Relaxed structures: amorphous W52B40Hf8

A learned potential made each cell by melting and quenching, and DFT then relaxed it at 0 K.

A cell of the glass, with its volume free (40 B, 8 Hf and 52 W atoms), relaxed in r2SCAN:
100
Lattice="10.7721 0 0 0 10.7721 0 0 0 10.7721" pbc="T T T"
W 7.768 3.092 0.102
W 5.788 1.41 0.183
W 10.719 3.135 0.183
W 7.925 6.427 0.374
W 2.785 2.773 0.52
B 10.082 7.917 0.476
W 3.054 8.395 0.717
W 5.43 4.151 0.845
W 2.849 5.637 1.038
B 9.313 4.67 1.072
B 1.096 7.17 1.249
B 7.247 0.223 1.287
B 2.444 0.531 1.493
W 9.39 0.939 1.489
B 6.138 7.903 1.585
Hf 8.426 9.057 1.734
B 6.094 6.106 1.846
B 9.252 3.077 1.931
Hf 0.64 9.469 1.931
W 0.834 4.714 2.325
B 3.452 3.9 2.373
W 9.863 6.71 2.393
W 4.175 1.734 2.566
Hf 0.977 1.791 2.714
W 6.917 2.104 2.697
W 7.907 4.703 2.821
W 5.93 9.994 2.874
W 4.409 7.339 3.121
W 3.182 9.926 3.127
B 8.03 0.254 3.369
B 2.984 5.289 3.426
B 9.743 10.423 3.398
W 5.293 4.776 3.536
W 7.191 7.343 3.5
B 10.037 8.587 3.744
Hf 1.571 7.285 3.763
B 10.053 4.863 3.949
B 2.546 1.138 4.148
Hf 9.267 2.291 4.291
B 5.439 2.136 4.421
W 3.5 3.258 4.721
W 0.923 10.301 4.748
B 5.655 6.647 4.849
B 8.642 4.512 4.914
B 7.143 5.608 4.912
W 1.331 4.718 5.134
W 8.437 9.46 5.109
W 9.273 6.654 5.159
W 5.398 8.845 5.266
W 4.123 0.476 5.353
W 6.844 0.778 5.475
W 6.751 3.539 5.65
W 1.565 2.026 5.89
W 2.838 8.823 5.915
B 1.793 6.813 6.157
Hf 3.976 5.932 6.302
B 0.189 6.12 6.394
W 10.055 0.803 6.494
B 8.007 5.173 6.498
B 8.315 2.185 6.643
W 9.925 3.944 6.616
W 6.769 7.052 6.754
B 2.706 3.933 6.899
W 0.186 8.311 6.85
B 8.695 8.096 6.98
B 5.339 0.355 7.244
W 4.507 2.643 7.238
B 9.118 9.722 7.407
B 2.43 7.508 7.71
W 6.913 9.534 7.765
W 3.112 0.316 7.952
B 2.025 9.185 7.964
W 1.442 5.575 8.097
W 9.386 6.094 8.089
W 6.878 1.721 8.252
B 5.174 6.42 8.378
W 4.407 8.637 8.411
Hf 1.536 2.592 8.545
W 0.166 10.429 8.523
Hf 6.83 4.764 8.644
W 9.41 2.225 8.738
B 10.519 4.236 8.896
B 3.426 6.665 8.872
B 5.357 0.01 8.986
B 6.482 7.494 9.084
W 3.801 4.514 9.184
W 8.865 8.335 9.308
B 3.878 2.067 9.41
B 5.474 3 9.436
B 2.323 9.711 9.573
W 0.96 8.038 9.685
B 9.025 4.578 9.852
W 8.262 0.125 9.967
B 1.722 4.455 10.214
W 0.012 5.835 10.571
W 6.195 9.259 10.588
W 3.796 0.01 10.678
W 0.94 0.635 10.681
W 5.021 6.715 10.67
B 10.121 9.671 10.689

A cell of the glass, with its volume free (40 B, 8 Hf and 52 W atoms), relaxed in r2SCAN:
100
Lattice="10.8056 0 0 0 10.8056 0 0 0 10.8056" pbc="T T T"
W 6.974 5.814 0.08
B 4.232 2.339 0.164
B 7.728 3.589 0.246
B 0.002 6.623 0.269
B 5.152 10.155 0.541
W 2.025 2.377 0.61
W 9.633 2.3 0.753
Hf 6.429 1.428 0.928
B 2.255 9.356 0.958
W 4.317 4.525 1.051
W 2.302 6.876 1.071
B 9.28 6.354 1.291
W 3.61 0.286 1.504
W 4.99 7.352 1.529
B 6.645 4.073 1.595
B 7.74 10.191 1.643
W 0.037 4.548 1.658
B 0.977 8.516 1.806
Hf 0.591 0.095 1.892
B 3.959 2.491 1.935
B 7.983 3.017 1.852
W 9.565 8.836 1.893
B 0.679 2.456 2.301
W 7.441 7.449 2.31
B 3.639 6.117 2.718
W 5.788 9.883 2.739
W 2.338 4.313 2.853
W 8.198 1.1 3.026
W 0.249 6.772 3.048
W 2.981 8.585 2.973
B 6.911 3.041 3.134
B 7.932 9.541 3.297
Hf 8.678 4.885 3.434
W 2.501 1.788 3.615
Hf 5.469 4.901 3.697
B 3.764 10.616 3.697
W 5.205 1.623 3.757
B 2.02 10.485 3.864
B 0.541 4.828 4.135
B 9.356 10.16 4.146
W 10.577 2.724 4.19
B 7.15 6.471 4.198
W 0.536 8.951 4.389
W 8.75 7.907 4.735
W 5.769 8.103 4.687
B 3.858 3.298 4.803
Hf 2.566 6.44 4.897
B 4.942 10.481 4.948
B 9.253 1.018 4.978
W 7.143 10.576 5.274
Hf 7.254 2.672 5.649
W 3.094 9.337 5.575
W 1.209 0.534 5.739
W 1.81 3.487 5.744
W 10.477 5.758 5.907
W 7.152 5.872 6.297
B 4.592 7.282 6.267
W 4.016 1.446 6.357
B 7.332 8.61 6.457
W 9.522 10.088 6.456
W 10.13 1.984 6.9
Hf 4.49 4.73 6.939
B 1.75 5.561 6.916
W 0.819 8.783 7.111
W 5.177 9.629 7.061
B 6.314 0.892 7.245
B 1.749 1.846 7.458
W 8.994 7.502 7.461
W 8.905 4.34 7.551
B 5.556 2.492 7.677
B 6.67 3.863 7.672
W 3.024 7.473 7.708
W 0.722 3.876 8.151
W 6.135 7.494 8.249
W 2.581 10.468 8.16
B 9.409 0.427 8.407
B 2.503 5.299 8.435
W 7.541 9.992 8.357
W 0.369 6.5 8.55
B 6.3 5.312 8.57
B 9.848 9.408 8.667
W 7.714 2.003 8.836
W 3.259 2.923 8.794
B 7.908 6.068 8.789
B 9.797 2.835 9.113
Hf 4.955 0.626 9.318
W 0.588 1.027 9.359
W 5.762 3.528 9.745
W 4.233 5.883 9.702
B 2.236 7.034 9.698
W 9.51 4.88 10.106
W 8.999 7.724 10.078
W 3.738 8.827 10.087
B 0.298 3.18 10.208
W 0.759 8.834 10.192
B 5.49 7.467 10.268
W 1.711 4.856 10.478
B 2.193 10.689 10.542
W 9.165 10.593 10.632
W 6.788 9.065 10.796

A cell of the glass, with its volume free (40 B, 8 Hf and 52 W atoms), relaxed in r2SCAN:
100
Lattice="10.7636 0 0 0 10.7636 0 0 0 10.7636" pbc="T T T"
W 0.099 8.207 0.199
B 3.908 0.696 0.303
W 8.567 6.093 0.35
Hf 5.547 6.618 0.445
W 3.249 4.263 0.469
B 2.822 2.006 0.581
B 2.373 8.994 0.558
W 9.135 3.462 0.717
B 7.207 2.169 0.817
W 0.666 5.445 0.77
Hf 7.838 9.085 0.872
W 4.817 9.481 1.258
B 10.056 10.097 1.39
W 2.995 7.27 1.715
B 4.988 4.539 1.753
W 5.108 2.126 1.928
W 0.066 1.362 2.162
B 0.201 3.648 2.188
W 2.909 0.377 2.33
B 7.879 6.69 2.305
B 0.61 7.116 2.273
W 8.064 1.218 2.479
W 2.312 2.938 2.534
B 6.53 10.281 2.486
Hf 7.149 4.31 2.561
W 1.106 9.352 2.626
B 4.994 5.98 2.712
W 9.497 8.086 2.909
B 9.434 3.058 2.977
W 6.187 7.961 3.033
W 9.784 5.369 3.123
B 3.422 9.021 3.112
B 9.775 10.332 3.141
W 1.731 5.361 3.23
W 4.579 4.199 4.009
W 4.997 10.326 4.044
B 1.357 0.788 4.09
W 3.73 7.085 4.264
W 7.86 9.717 4.295
B 5.781 6.173 4.357
W 3.471 1.747 4.603
W 6.482 1.815 4.632
W 0.505 3.15 4.63
B 2.55 3.801 4.578
W 9.478 1.153 4.796
W 7.924 6.642 4.83
W 8.477 3.664 4.95
W 0.762 7.143 5.064
B 2.797 5.357 5.207
W 0.146 9.764 5.207
B 9.399 8.198 5.347
W 2.812 9.456 5.329
B 5.155 3.047 5.926
Hf 5.663 8.301 6.027
W 10.03 5.295 6.345
B 8.993 9.793 6.289
W 1.417 1.2 6.397
B 6.851 3.361 6.395
B 7.734 5.052 6.379
W 5.536 5.31 6.401
B 8.021 8.374 6.434
B 8.096 2.039 6.517
B 9.854 2.744 6.472
W 7.017 0.06 6.689
W 3.1 3.63 6.692
W 3.041 6.867 6.812
Hf 4.295 0.548 6.979
B 0.934 6.633 7.316
B 3.75 8.888 7.5
W 9.748 0.644 7.556
W 10.217 8.269 7.65
W 0.683 3.31 7.889
B 1.847 5.25 7.943
W 7.833 6.631 7.864
W 1.62 9.807 7.926
W 5.649 2.879 8.203
B 5.586 9.617 8.215
Hf 8.478 3.802 8.328
W 5.293 7.336 8.488
B 7.867 1.264 8.56
W 7.962 9.486 8.695
B 6.316 5.199 8.803
B 0.687 1.159 8.852
W 4.052 4.9 8.874
W 2.886 1.739 9.079
W 10.503 5.783 9.069
B 10.532 10.077 9.243
Hf 2.379 7.103 9.539
B 1.708 4.704 9.6
B 9.052 7.62 9.561
W 3.74 9.683 9.624
B 7.247 7.623 9.824
B 7.677 2.349 9.925
Hf 6.028 0.63 9.987
B 5.991 8.935 9.967
B 4.448 2.467 10.423
W 9.244 0.744 10.493
W 0.708 2.838 10.582
W 6.214 3.865 10.632
W 1.308 0.032 10.742

A cell of the glass, with its volume free (40 B, 8 Hf and 52 W atoms), relaxed in r2SCAN:
100
Lattice="10.8032 0 0 0 10.8032 0 0 0 10.8032" pbc="T T T"
B 3.285 0.295 0.254
W 8.805 0.316 0.411
W 3.917 4.185 0.425
W 2.084 9.009 0.594
W 6.293 7.892 0.716
B 8.519 8.52 0.668
B 3.528 1.916 0.903
W 6.493 5.19 0.929
B 8.202 6.619 0.905
W 0.938 0.627 0.973
B 4.054 8.062 0.996
W 10.405 6.768 1.095
Hf 5.748 10.738 1.074
B 4.606 6.335 1.173
B 10.561 4.349 1.285
W 2.422 6.428 1.73
W 1.842 3.252 1.904
W 10.201 9.169 2.007
B 7.326 1.575 2.065
W 5.287 2.665 2.108
B 7.4 3.335 2.095
B 10.009 0.412 2.25
W 9.648 2.463 2.334
W 8.675 5.031 2.595
B 3.043 8.68 2.565
B 1.65 9.807 2.607
W 3.14 0.604 2.669
W 8.023 7.725 2.86
B 6.52 9.309 2.851
W 5.016 7.713 3.06
W 4.239 5.142 3.239
W 8.195 10.702 3.301
W 0.358 5.113 3.475
W 1.05 7.881 3.521
W 5.566 0.338 3.846
B 2.352 4.169 3.779
B 5.778 3.958 4.045
B 2.345 6.053 4.083
W 0.394 10.783 4.107
W 7.404 2.661 4.329
B 9.648 3.542 4.326
W 3.917 2.626 4.4
B 9.562 1.677 4.499
W 0.98 2.525 4.524
W 6.618 5.967 4.622
W 3.38 9.353 4.717
W 6.283 8.838 5.14
Hf 9.386 8.587 5.223
W 9.179 5.582 5.403
W 4.019 6.858 5.612
B 1.043 9.15 5.588
B 0.246 4.334 5.739
W 2.532 0.72 5.818
W 8.28 0.363 5.881
W 2.452 4.648 5.906
W 0.762 6.732 5.972
B 7.67 7.02 6.226
W 5.247 4.18 6.26
W 9.472 2.856 6.428
B 3.483 2.696 6.581
B 7.26 2.42 6.667
Hf 5.337 0.709 6.801
B 4.807 8.879 6.813
W 0.146 0.07 6.945
B 0.104 8.642 7.136
W 2.556 8.585 7.218
W 1.164 2.468 7.426
W 7.739 4.671 7.493
B 2.43 6.31 7.522
W 5.935 6.948 7.535
B 9.352 9.552 7.5
B 4.09 5.803 7.64
W 7.23 9.457 7.748
B 4.65 2.804 7.901
B 3.28 1.757 8.007
B 6.311 2.792 8.04
W 0.032 4.881 7.957
Hf 9.065 7.157 8.045
W 8.869 1.005 8.448
W 2.994 4.136 8.496
B 9.164 3.361 8.651
Hf 2.232 10.701 8.884
W 5.578 4.624 9.155
B 0.163 0.887 9.297
B 6.856 7.957 9.3
B 2.231 8.401 9.342
Hf 4.749 9.323 9.408
B 6.902 0.22 9.587
B 7.073 6.265 9.558
B 10.661 6.524 9.65
Hf 10.493 9.189 9.701
W 4.742 1.695 9.753
W 3.524 6.711 9.854
W 2.019 2.279 10.045
W 9.006 5.094 10.203
B 7.319 9.407 10.223
B 1.35 7.168 10.346
W 10.262 2.728 10.396
Hf 7.326 2.607 10.507
W 1.262 4.961 10.462

A cell of the glass, with its volume free (40 B, 8 Hf and 52 W atoms), relaxed in r2SCAN:
100
Lattice="10.778 0 0 0 10.778 0 0 0 10.778" pbc="T T T"
B 7.694 6.632 0.047
W 9.643 7.783 0.145
W 2.323 1.62 0.245
W 4.862 3.148 0.191
B 9.315 5.554 0.291
W 2.967 7.366 0.313
W 2.548 4.455 0.37
W 10.376 1.198 0.671
Hf 7.092 1.188 0.839
B 0.664 3.323 0.786
B 4.617 1.138 0.925
B 0.949 7.825 0.866
B 4.613 5.594 0.986
W 4.462 9.732 0.999
B 9.281 9.884 1.043
B 6.438 6.082 1.157
W 9.209 3.53 1.323
W 7.267 8.802 1.305
Hf 0.59 5.64 1.848
B 1.394 0.365 1.974
B 3.119 6.079 2.098
B 5.437 2.181 2.346
W 6.397 4.228 2.452
W 10.518 8.684 2.608
W 3.387 1.298 2.734
W 1.015 2.609 2.738
W 3.647 4.011 2.746
Hf 8.408 6.369 2.677
W 2.338 8.218 2.742
B 9.625 1.792 2.791
Hf 5.122 7.386 2.813
B 10.754 0.456 2.929
W 8.652 10.506 3.095
B 3.747 9.844 3.273
W 5.826 10.688 3.278
W 7.615 2.169 3.485
B 1.275 4.591 3.785
W 9.746 3.888 3.998
B 8.985 8.149 4.143
B 5.068 4.939 4.299
W 1.693 0.173 4.45
W 3.026 5.949 4.493
B 1.143 8.807 4.518
B 4.024 0.259 4.684
Hf 5.175 2.4 4.821
W 6.992 8.882 4.804
Hf 0.227 6.587 4.923
B 7.248 0.466 4.985
W 10.012 1.316 5.032
B 8.981 5.574 5.042
W 1.83 3.233 5.334
W 7.117 4.593 5.277
W 10.055 9.418 5.431
Hf 3.553 8.842 5.482
W 5.62 6.796 5.569
W 7.901 2.217 6.229
B 2.139 7.015 6.234
W 8.325 7.152 6.305
B 1.117 8.372 6.343
B 0.912 1.518 6.375
W 5.606 0.142 6.593
W 3.201 1.275 6.635
W 4.332 4.361 6.557
W 9.943 4.175 6.737
B 3.747 6.619 6.899
W 8.16 10.311 7.027
B 6.273 3.542 7.151
W 1.833 5.125 7.344
W 1.288 10.363 7.366
B 1.049 2.972 7.456
B 10.613 6.091 7.522
B 5.023 2.311 7.552
B 7.817 4.179 7.607
W 5.37 8.49 7.663
W 9.961 1.619 8.039
W 6.308 5.79 7.959
W 10.228 8.234 8.05
B 3.445 10.045 8.068
W 2.482 7.956 8.186
B 10.147 10.313 8.284
W 7.03 1.93 8.711
W 3.06 2.999 8.707
B 5.312 3.734 8.725
B 6.639 10.354 8.672
B 8.85 3.477 8.83
W 8.909 5.772 8.844
B 2.613 0.7 8.866
B 1.101 1.415 9.149
W 7.586 8.151 9.051
W 3.924 5.584 9.159
W 4.701 0.528 9.513
W 0.283 3.668 9.501
B 3.947 9.015 9.63
W 0.849 6.402 9.691
W 8.712 10.472 9.798
B 8.774 2.213 10.129
B 6.206 9.647 10.227
Hf 1.133 9.742 10.291
W 5.501 7.366 10.386
W 7.285 4.266 10.465

A cell of the glass, with its volume free (40 B, 8 Hf and 52 W atoms), relaxed in r2SCAN:
100
Lattice="10.782 0 0 0 10.782 0 0 0 10.782" pbc="T T T"
W 8.435 9.525 0.01
W 10.666 3.698 0.12
W 9.605 6.454 0.185
Hf 2.694 3.086 0.449
W 6.545 5.57 0.378
W 3.083 8.016 0.455
Hf 8.392 2.024 0.654
B 10.567 10.614 0.733
B 7.806 7.525 0.759
W 6.109 0.215 0.895
B 8.68 4.562 0.918
B 4.524 6.369 1.017
W 5.397 2.894 1.15
B 0.914 7.287 1.157
W 5.851 8.259 1.288
B 3.988 9.791 1.674
W 2.509 5.77 1.902
W 9.772 8.55 1.865
W 0.918 1.634 1.956
B 1.175 3.788 2.248
W 1.434 9.556 2.185
B 7.033 4.054 2.398
B 7.588 10.32 2.521
W 7.956 6.208 2.617
W 9.69 0.411 2.897
W 5.226 5.585 3.003
W 3.237 0.568 3.122
W 7.014 1.74 3.131
Hf 9.587 3.884 3.074
B 5.506 3.401 3.311
W 3.273 3.543 3.297
W 3.715 8.153 3.335
B 6.153 7.671 3.408
Hf 0.335 6.999 3.531
B 1.286 4.797 3.59
B 1.011 0.346 3.941
W 8.334 8.521 3.985
B 10.7 9.424 3.982
B 8.046 0.074 4.329
Hf 5.903 9.956 4.297
W 0.888 2.69 4.539
B 8.778 2.026 4.555
B 6.869 6.548 4.564
W 2.712 6.27 4.823
B 0.218 4.942 4.927
B 5.173 7.049 4.85
W 4.79 1.991 4.981
Hf 7.088 4.041 4.957
W 1.913 9.303 5.086
B 3.831 10.54 5.18
W 9.006 6.06 5.269
B 3.015 3.206 5.518
W 10.032 0.318 5.59
B 8.035 9.746 5.832
B 0.451 6.397 5.91
W 2.261 1.087 6.032
W 4.539 4.931 6.002
W 10.088 8.45 6.008
W 7.409 1.238 6.173
W 9.622 3.492 6.227
W 4.41 8.533 6.336
W 6.994 7.611 6.539
B 0.329 1.858 6.802
B 5.863 2.883 6.796
B 6.596 9.848 6.825
Hf 1.611 4.541 6.918
W 4.857 0.404 7.14
B 8.083 5.088 7.156
W 1.75 7.613 7.265
B 7.635 3.264 7.366
W 3.781 2.866 7.788
W 0.821 10.303 7.757
W 9.931 6.208 7.892
B 2.857 0.662 8.149
B 10.527 8.393 8.099
W 8.623 9.763 8.066
W 5.964 4.747 8.249
Hf 9.34 1.727 8.488
W 4.846 7.127 8.572
B 0.053 4.227 8.714
W 3.301 9.36 8.717
W 1.3 2.045 8.78
W 6.504 1.974 8.917
W 6.058 9.652 9.059
B 1.832 4.025 9.246
B 2.692 7.283 9.215
W 8.486 4.384 9.323
W 7.439 7.245 9.271
B 9.437 8 9.303
B 10.669 0.084 9.713
B 7.593 0.396 9.805
B 4.822 3.303 9.765
W 4.252 1.073 9.889
W 3.76 5.282 10.009
W 1.206 5.95 9.98
B 6.569 3.644 10.227
W 0.574 8.694 10.161
B 0.111 1.508 10.642
W 2.05 0.116 10.691
B 4.428 9.735 10.739
